Relaxed structures: amorphous Hf91La9 oxynitride with 48% N

A learned potential made each cell by melting and quenching, and DFT then relaxed it at 0 K.

A cell of the glass, with its volume free (Hf35La3N29O31), relaxed in r2SCAN+rVV10:
98
Lattice="10.912 0 0 0 10.912 0 0 0 10.912" pbc="T T T"
Hf 8.566 4.507 0.107
Hf 2.678 4.068 0.235
N 4.286 5.593 0.446
O 3.01 8.393 0.447
N 1.618 5.814 0.623
O 6.836 3.728 0.712
O 9.697 6.014 0.813
O 8.793 8.925 0.865
O 9.883 0.816 1.119
O 9.909 3.365 1.143
O 7.005 6.253 1.158
Hf 10.774 9.845 1.191
Hf 3.724 10.11 1.26
O 4.272 3.226 1.591
Hf 7.054 8.304 1.553
O 1.733 10.5 1.632
Hf 3.043 6.893 1.753
Hf 0.301 5.136 1.947
N 1.474 3.305 2.016
Hf 5.589 4.8 2.077
O 5.656 9.789 2.234
O 0.074 8.282 2.408
Hf 10.802 1.936 2.684
O 4.895 6.707 2.726
N 3.725 0.796 2.786
O 3.315 8.858 3.024
O 7.34 1.042 3.174
Hf 3.024 2.786 3.213
N 1.808 6.13 3.291
O 10.672 10.777 3.296
N 7.24 7.934 3.599
N 7.094 4.403 3.68
O 10.035 5.628 3.729
Hf 1.916 10.464 3.678
Hf 5.479 0.499 3.755
O 4.266 4.451 3.794
Hf 5.062 8.291 3.983
O 1.485 1.527 4.086
Hf 0.324 7.405 4.146
N 9.832 2.825 4.196
Hf 7.883 2.548 4.398
La 8.635 9.893 4.353
Hf 8.187 6.371 4.592
O 1.342 8.968 4.893
O 5.471 2.138 4.998
O 5.686 9.944 5.014
O 2.141 3.636 5.098
Hf 2.768 5.686 5.077
Hf 5.745 4.324 5.233
N 9.495 7.891 5.292
Hf 10.777 4.365 5.432
N 3.869 7.546 5.509
O 2.945 10.903 5.499
N 0.973 6.11 5.949
N 6.725 6.03 6.044
N 8.066 0.639 6.214
Hf 2.068 1.784 6.229
N 7.32 3.224 6.429
O 4.174 4.929 6.425
Hf 2.651 9.112 6.526
N 9.335 5.202 6.62
N 0.255 2.859 6.962
Hf 5.271 7.234 7.102
Hf 10.361 7.198 7.139
Hf 5.896 1.722 7.158
N 3.728 2.131 7.409
Hf 9.211 2.211 7.384
N 1.035 8.526 7.595
O 1.6 0.338 7.731
Hf 7.531 4.919 7.739
O 6.517 8.714 7.685
Hf 7.967 10.241 7.828
N 3.854 8.518 8.121
Hf 4.151 4.13 8.307
N 9.292 8.666 8.413
N 5.536 5.745 8.486
O 6.097 3.149 8.624
Hf 0.497 4.297 8.608
N 6.365 0.37 8.66
N 9.528 0.628 8.66
Hf 0.099 9.97 8.714
N 2.42 4.909 8.919
N 10.703 6.214 9.012
N 9.159 3.397 9.227
Hf 5.164 9.618 9.2
Hf 2.526 1.276 9.355
La 2.116 7.223 9.47
O 7.918 5.963 9.617
N 1.144 2.835 10.001
O 3.838 2.807 9.954
Hf 9.516 7.419 10.117
O 0.835 0.255 10.229
N 3.977 0.099 10.323
Hf 10.305 1.843 10.329
Hf 5.861 6.45 10.357
O 0.209 8.697 10.419
La 5.797 1.877 10.668
N 5.904 8.445 10.68

A cell of the glass, with its volume free (Hf36La4N30O33), relaxed in r2SCAN+rVV10:
103
Lattice="11.0678 0 0 0 11.0678 0 0 0 11.0678" pbc="T T T"
Hf 2.433 8.058 0.029
N 10.083 9.44 0.029
Hf 7.814 7.384 0.078
N 6.768 5.633 0.301
N 0.892 3.962 0.425
N 9.484 1.037 0.476
N 3.86 5.006 0.464
O 4.436 7.72 0.642
Hf 10.476 5.358 0.711
O 7.568 9.236 0.902
La 5.37 9.927 0.972
O 2.021 9.759 1.108
Hf 0.188 10.836 1.062
O 8.96 6.712 1.629
Hf 5.492 2.767 1.731
Hf 9.488 2.19 2.126
Hf 1.777 3.191 2.15
Hf 4.474 6.345 2.206
O 5.869 0.803 2.263
N 0.458 1.647 2.422
Hf 7.72 5.097 2.448
O 7.523 2.923 2.488
N 9.876 4.341 2.507
N 2.492 7.285 2.461
N 3.61 2.483 2.565
O 5.621 4.574 2.674
O 5.969 7.571 2.779
La 8.858 9.04 2.904
O 4.076 9.939 2.915
O 0.143 9.902 3.007
Hf 2.193 9.25 3.163
N 9.158 0.769 3.504
Hf 4.008 0.723 3.696
N 1.856 4.397 3.806
Hf 7.175 1.134 3.958
O 7.756 5.832 4.196
O 4.209 5.966 4.219
Hf 0.139 0.672 4.301
O 7.127 10.158 4.33
N 5.425 2.184 4.366
Hf 4.176 3.863 4.411
Hf 10.795 4.433 4.388
Hf 2.207 6.428 4.406
N 2.151 0.078 4.494
N 0.167 6.364 4.874
O 2.957 8.425 4.891
La 5.43 8.251 4.978
O 9.166 8.75 5.162
O 9.067 3.749 5.343
O 0.342 2.531 5.369
O 4.639 11.049 5.529
N 5.616 4.233 5.99
Hf 7.465 5.047 6.042
N 10.129 0.338 6.108
N 7.443 1.272 6.115
Hf 8.277 10.38 6.136
N 3.419 2.983 6.18
Hf 10.562 7.741 6.225
Hf 2.813 10.408 6.353
Hf 5.396 1.855 6.462
O 2.949 6.022 6.575
O 6.571 6.853 6.568
N 1.055 9.076 6.591
Hf 9.337 2.297 6.801
O 9.055 6.357 6.883
Hf 1.635 2.614 7.064
O 6.802 9.369 7.139
O 3.907 8.819 7.282
Hf 4.206 4.603 7.446
Hf 2.275 7.612 7.742
Hf 10.951 10.573 7.743
N 1.677 0.672 7.769
N 10.94 3.508 7.818
N 8.202 3.997 7.889
N 9.454 9.03 7.933
O 0.339 6.734 7.981
Hf 7.825 7.686 7.951
N 4.341 0.384 8.143
O 5.639 2.884 8.317
Hf 9.873 5.157 8.367
Hf 5.353 9.671 8.569
N 9.49 0.817 8.679
O 2.616 3.754 8.683
O 5.722 5.313 8.747
N 3.15 6.686 9.393
N 1.468 9.118 9.357
O 6.399 7.943 9.548
N 8.964 6.799 9.588
Hf 2.654 10.983 9.615
Hf 5.386 1.412 9.661
Hf 7.137 4.178 9.659
Hf 10.715 8.09 9.702
N 6.583 10.871 9.84
La 10.843 2.356 9.949
O 3.959 9.448 10.069
Hf 8.653 10.799 10.231
Hf 2.256 4.989 10.317
Hf 4.983 6.358 10.292
O 9.352 4.324 10.381
O 1.204 0.747 10.71
O 3.968 0.973 10.94
O 6.37 2.772 10.924
N 0.769 6.701 10.922

A cell of the glass, with its volume free (Hf35La3N29O31), relaxed in r2SCAN+rVV10:
98
Lattice="10.8869 0 0 0 10.8869 0 0 0 10.8869" pbc="T T T"
Hf 5.561 2.848 0.132
Hf 8.364 4.38 0.202
N 3.063 10.452 0.294
Hf 2.373 1.575 0.495
Hf 7.551 7.402 0.646
O 9.47 8.263 0.772
N 6.842 9.383 0.894
N 9.041 2.487 1.017
N 1.292 3.764 1.024
O 0.4 1.171 1.11
N 6.043 1.164 1.407
O 3.987 3.161 1.42
O 6.766 3.857 1.519
N 8.722 5.803 1.622
O 3.11 6.01 1.56
O 1.33 8.764 1.907
O 4.362 8.769 1.855
O 6.22 6.704 2.015
Hf 10.713 2.817 2.423
La 10.692 6.937 2.393
N 2.614 1.22 2.568
Hf 7.657 2.11 2.588
Hf 2.561 4.3 2.702
Hf 2.751 10.014 2.692
Hf 6.261 9.983 2.767
Hf 4.543 1.92 2.988
Hf 7.465 5.184 3.137
Hf 4.342 7.06 3.099
N 8.858 3.573 3.544
N 7.719 0.27 3.651
N 0.804 4.122 3.848
O 4.607 10.864 3.804
O 2.923 5.817 4.093
O 10.573 1.669 4.156
N 6.234 2.623 4.237
N 3.575 3.251 4.261
O 5.57 5.565 4.255
N 3.222 8.457 4.261
N 5.928 8.503 4.281
O 1.461 10.255 4.273
N 8.221 6.298 4.643
La 9.885 10.359 4.648
N 10.679 8.01 4.691
La 1.919 1.539 5.047
Hf 9.908 3.54 5.387
Hf 7.099 1.136 5.523
Hf 5.076 3.929 5.467
Hf 1.609 8.545 5.537
Hf 4.571 9.532 5.494
Hf 1.903 4.865 5.645
Hf 6.489 6.967 5.591
Hf 9.544 6.969 6.007
O 10.777 5.345 6.172
O 8.605 2.198 6.392
O 8.298 10.406 6.363
N 5.744 0.044 6.565
N 0.733 3.01 6.555
O 2.271 6.715 6.559
O 0.538 10.209 6.624
N 3.39 3.968 6.871
O 5.344 8.304 6.967
N 5.538 5.715 7.102
N 7.845 7.603 7.101
O 2.942 9.138 7.076
O 5.983 2.712 7.153
N 3.027 1.01 7.325
N 8.513 4.72 7.365
Hf 7.087 9.456 7.62
Hf 3.762 7.182 7.842
O 10.565 7.204 7.941
Hf 2.032 2.802 8.116
Hf 1.697 10.562 8.129
Hf 4.913 1.083 8.172
Hf 7.898 2.897 8.217
Hf 10.265 5.205 8.375
Hf 4.681 4.325 8.486
Hf 7.213 6.085 8.506
O 1.135 4.473 9.065
O 8.842 0.995 9.269
N 3.595 5.743 9.313
O 8.32 9.359 9.336
N 5.743 10.299 9.276
N 1.223 1.37 9.419
O 6.543 1.778 9.537
O 9.531 3.535 9.497
N 3.93 2.642 9.609
Hf 9.873 8.116 9.645
O 3.368 8.293 9.587
O 0.541 9.483 9.582
N 6.657 4.307 9.662
N 8.872 6.218 9.818
O 6.19 7.431 9.926
Hf 10.311 1.799 10.302
Hf 7.328 0.075 10.434
Hf 2.111 5.337 10.667
O 0.871 6.913 10.696
Hf 4.926 9.053 10.692
Hf 1.849 8.815 10.88

A cell of the glass, with its volume free (Hf36La4N30O33), relaxed in r2SCAN+rVV10:
103
Lattice="11.0902 0 0 0 11.0902 0 0 0 11.0902" pbc="T T T"
N 2.873 4.615 0.043
Hf 9.215 5.68 0.017
O 6.65 9.523 0
Hf 4.682 8.629 0.302
Hf 0.796 8.72 0.279
Hf 10.849 2.023 0.422
N 10.628 4.215 0.362
Hf 8.67 10.043 0.402
N 1.749 2.105 0.521
Hf 2.659 0.164 0.561
O 0.739 10.754 0.601
O 7.926 2.52 0.824
La 5.947 1.226 0.946
O 4.896 6.712 1.191
O 10.002 8.843 1.247
O 8.104 6.562 1.438
Hf 3.152 3.241 1.483
N 0.586 6.58 1.545
N 2.749 9.056 1.46
O 5.144 3.725 1.82
O 7.964 0.034 2.155
N 3.764 0.732 2.254
N 5.555 9.048 2.326
Hf 0.119 4.467 2.382
N 10.53 2.375 2.505
Hf 6.509 7.157 2.532
La 2.834 6.594 2.633
Hf 8.433 2.12 2.782
N 2.132 4.238 2.923
Hf 9.998 7.411 2.859
Hf 3.82 9.68 3.145
O 7.945 4.04 3.269
O 6.303 1.895 3.41
Hf 7.003 10.028 3.579
Hf 6.002 4.118 3.73
N 10.081 5.539 3.66
N 8.013 8.199 3.675
N 5.46 6.083 3.917
Hf 4.332 1.387 4.093
N 0.222 7.921 4.336
Hf 0.078 1.665 4.403
O 3.439 8.152 4.369
O 10.683 10.848 4.477
N 5.054 10.665 4.552
N 2.259 1.586 4.695
N 9.11 2.061 4.806
O 4.492 3.327 4.908
Hf 2.269 3.769 4.95
Hf 9.102 4.191 5.077
N 0.193 3.832 5.286
N 2.385 5.745 5.547
Hf 0.287 6.286 5.532
N 7.657 10.313 5.467
Hf 4.575 7.011 5.65
Hf 0.363 9.44 5.697
O 7.03 4.233 5.751
Hf 8.175 8.237 5.906
O 9.116 6.203 5.985
O 6.065 8.246 6.063
Hf 8.979 0.566 6.253
Hf 5.911 10.894 6.408
Hf 2.346 0.945 6.711
O 7.025 1.529 6.712
O 4.832 5.228 6.729
N 0.13 1.216 6.796
N 9.738 9.425 6.761
N 2.065 10.015 6.804
Hf 5.518 3.158 6.876
N 4.445 1.262 6.983
O 2.246 3.223 7.017
N 0.643 7.471 7.233
N 9.308 3.936 7.414
Hf 0.115 3.26 7.482
Hf 2.943 5.329 7.556
Hf 7.854 5.315 7.642
O 3.55 7.277 7.592
N 7.973 7.425 7.919
O 5.738 10.087 8.226
O 9.046 0.581 8.261
Hf 2.075 8.561 8.253
O 6.522 3.868 8.401
Hf 10.059 8.096 8.503
Hf 10.958 0.31 8.743
O 3.955 3.903 8.739
O 2.415 1.026 8.837
O 1.294 4.71 8.807
Hf 4.538 0.589 9.105
Hf 6.824 8.662 9.103
N 0.113 2.286 9.39
La 8.211 2.435 9.379
N 0.444 9.43 9.37
Hf 2.292 2.932 9.695
O 8.715 9.211 9.692
O 6.337 1.181 9.789
O 7.89 5.176 9.787
O 5.469 7.42 9.851
N 10.475 6.834 10.091
O 2.184 7.472 10.221
N 3.856 10.18 10.287
La 5.28 5.072 10.455
Hf 1.132 5.765 10.648
O 4.028 1.899 10.703
O 9.542 0.561 10.779

A cell of the glass, with its volume free (Hf35La3N29O31), relaxed in r2SCAN+rVV10:
98
Lattice="10.8689 0 0 0 10.8689 0 0 0 10.8689" pbc="T T T"
O 0.586 3.328 0.09
N 2.129 6.342 0.124
O 5.682 8.399 0.241
Hf 9.321 3.707 0.286
Hf 7.022 6.753 0.295
Hf 6.042 4.062 0.474
N 3.099 8.959 0.457
N 5.311 0.388 0.558
O 2.254 1.387 0.583
N 0.077 8.354 0.684
N 8.04 10.64 0.813
N 7.414 2.547 1.058
O 10.615 0.836 1.162
Hf 3.897 7.336 1.157
N 4.473 3.113 1.325
O 7.957 8.125 1.543
La 1.453 10.07 1.739
O 7.098 5.293 1.883
Hf 0.842 6.554 1.861
Hf 6.294 9.588 1.857
Hf 8.868 1.25 2.188
N 9.635 3.301 2.285
Hf 5.506 1.728 2.463
La 1.242 2.864 2.616
O 9.884 6.348 2.687
O 1.787 4.929 2.754
N 2.257 7.661 2.879
N 5.206 7.926 2.873
Hf 7.886 4.065 3.278
Hf 9 7.99 3.29
O 5.101 10.716 3.263
O 7.598 9.757 3.531
N 7.265 2.035 3.6
O 10.635 9.045 3.667
O 9.704 0.871 3.989
O 4.183 2.222 3.969
La 3.821 6.042 4.114
N 1.769 10.83 4.062
O 6.017 4.569 4.475
O 7.722 7.306 4.62
Hf 3.599 0.368 4.716
Hf 1.453 8.602 4.687
Hf 6.044 8.651 4.723
O 8.759 4.747 4.952
Hf 7.92 0.738 5.177
Hf 0.236 0.558 5.441
O 0.592 2.631 5.442
Hf 4.845 3.373 5.626
O 0.154 7.272 5.706
O 2.738 7.306 5.743
N 4.259 9.636 5.866
N 3.059 4.344 5.961
N 5.555 7.075 5.992
O 6.729 10.218 5.958
Hf 7.277 5.91 6.132
N 9.395 10.437 6.299
O 6.07 1.86 6.357
Hf 9.815 3.778 6.369
N 1.065 9.7 6.491
N 3.26 1.301 6.575
N 8.69 2.136 6.594
Hf 1.418 6.232 6.959
Hf 2.004 2.982 7.064
O 8.612 7.215 7.125
Hf 10.091 8.638 7.12
Hf 5.344 0.105 7.246
N 5.758 4.473 7.213
Hf 4.166 8.015 7.169
N 8.412 4.634 7.625
N 0.531 4.495 7.692
Hf 7.063 3.061 7.876
Hf 2.125 10.689 7.92
Hf 9.313 0.721 8.02
N 0.534 1.329 7.991
O 3.129 6.229 8.17
O 5.547 9.212 8.301
O 7.184 0.811 8.482
N 0.323 7.191 8.482
N 2.968 8.93 8.64
Hf 4.466 4.811 8.792
Hf 9.227 6.105 8.864
O 9.638 9.772 8.917
O 4.049 0.553 8.974
N 2.859 3.446 9.166
N 5.748 2.966 9.585
Hf 1.326 4.867 9.782
N 8.239 7.56 9.825
O 9.29 2.01 9.865
O 1.226 10.383 9.876
Hf 1.525 8.163 9.958
Hf 4.459 9.671 9.999
Hf 0.555 1.39 10.227
O 7.871 4.93 10.314
Hf 7.034 1.118 10.514
Hf 3.895 2.065 10.488
O 10.327 5.399 10.502
N 5.136 5.834 10.553
Hf 9.179 9.046 10.796

A cell of the glass, with its volume free (Hf36La4N30O33), relaxed in r2SCAN+rVV10:
103
Lattice="10.9395 0 0 0 10.9395 0 0 0 10.9395" pbc="T T T"
N 9.029 3.98 0.147
Hf 2.104 6.627 0.179
Hf 8.099 10.522 0.248
O 4.565 6.918 0.284
Hf 10.899 9.151 0.304
O 5.725 2.909 0.361
Hf 2.86 10.56 0.606
Hf 3.684 2.953 0.782
La 6.27 5.206 0.777
O 7.151 8.784 0.788
Hf 0.054 3.446 0.985
O 1.823 8.511 1.138
N 9.89 7.383 1.333
O 4.549 9.512 1.264
Hf 7.977 2.596 1.397
O 6.992 0.711 1.646
N 9.598 10.093 1.599
O 1.933 3.006 1.843
O 1.408 0.178 2.032
O 2.231 6.087 2.144
N 4.106 1.377 2.164
N 9.787 2.12 2.269
O 4.327 4.247 2.318
Hf 8.227 8.129 2.435
O 6.688 6.638 2.534
Hf 5.415 10.773 2.612
N 7.12 3.817 2.845
O 0.063 4.591 2.848
La 4.148 7.453 2.954
Hf 10.466 0.165 3.145
La 0.267 7.076 3.309
O 6.649 9.327 3.327
Hf 2.248 4.384 3.429
Hf 2.582 1.017 3.549
Hf 5.381 2.953 3.585
O 3.704 10.073 3.808
Hf 10.172 3.138 4.038
O 8.768 6.662 3.952
N 9.248 9.209 4.083
O 0.863 1.974 4.253
N 6.078 0.989 4.378
O 3.332 2.89 4.404
Hf 7.032 5.655 4.36
O 3.416 5.577 4.458
O 2.271 7.786 4.566
Hf 7.727 10.51 4.596
O 5.57 7.071 4.742
N 0.776 10.372 4.664
N 9.205 1.146 4.939
O 5.965 4.017 5.261
N 1.09 4.428 5.318
O 8.924 3.989 5.38
Hf 2.443 9.596 5.491
O 3.205 0.827 5.576
Hf 8.924 7.869 5.712
O 10.611 6.757 5.911
Hf 5.114 0.315 6.1
Hf 2.344 6.219 6.063
Hf 1.878 2.57 6.22
N 7.041 9.654 6.308
Hf 7.938 2.294 6.38
N 7.454 6.564 6.406
Hf 10.622 10.929 6.374
Hf 5.613 7.823 6.625
Hf 10.379 4.755 6.832
N 4.192 9.476 6.864
N 4.168 6.084 7.018
O 1.791 8.187 7.016
N 5.941 1.885 7.129
Hf 4.909 3.915 7.058
N 9.871 9.129 7.136
N 1.52 0.078 7.337
N 0.246 2.933 7.583
N 8.913 1.01 7.736
N 3.09 3.193 7.712
O 8.416 3.754 7.827
N 1.222 5.654 7.832
Hf 0.079 7.479 8.016
Hf 8.202 10.08 8.138
Hf 7.479 5.81 8.371
N 9.597 6.039 8.44
Hf 2.769 9.347 8.479
N 5.801 4.543 8.743
N 5.947 7.456 8.701
Hf 1.582 4.133 9.056
Hf 4.4 6.118 9.051
Hf 1.529 1.125 9.173
Hf 9.406 2.595 9.236
O 2.876 7.543 9.384
La 5.606 1.423 9.504
N 6.751 10.275 9.559
O 9.423 9.664 9.839
O 4.142 9.986 9.803
O 0.34 7.527 10.013
N 1.431 10.236 10.041
N 0.307 2.404 10.158
O 3.246 4.76 10.317
O 7.734 6.334 10.345
N 3.17 1.474 10.361
O 8.17 1.533 10.437
Hf 5.62 8.697 10.405
Hf 9.734 6.047 10.637
N 0.712 5.092 10.809
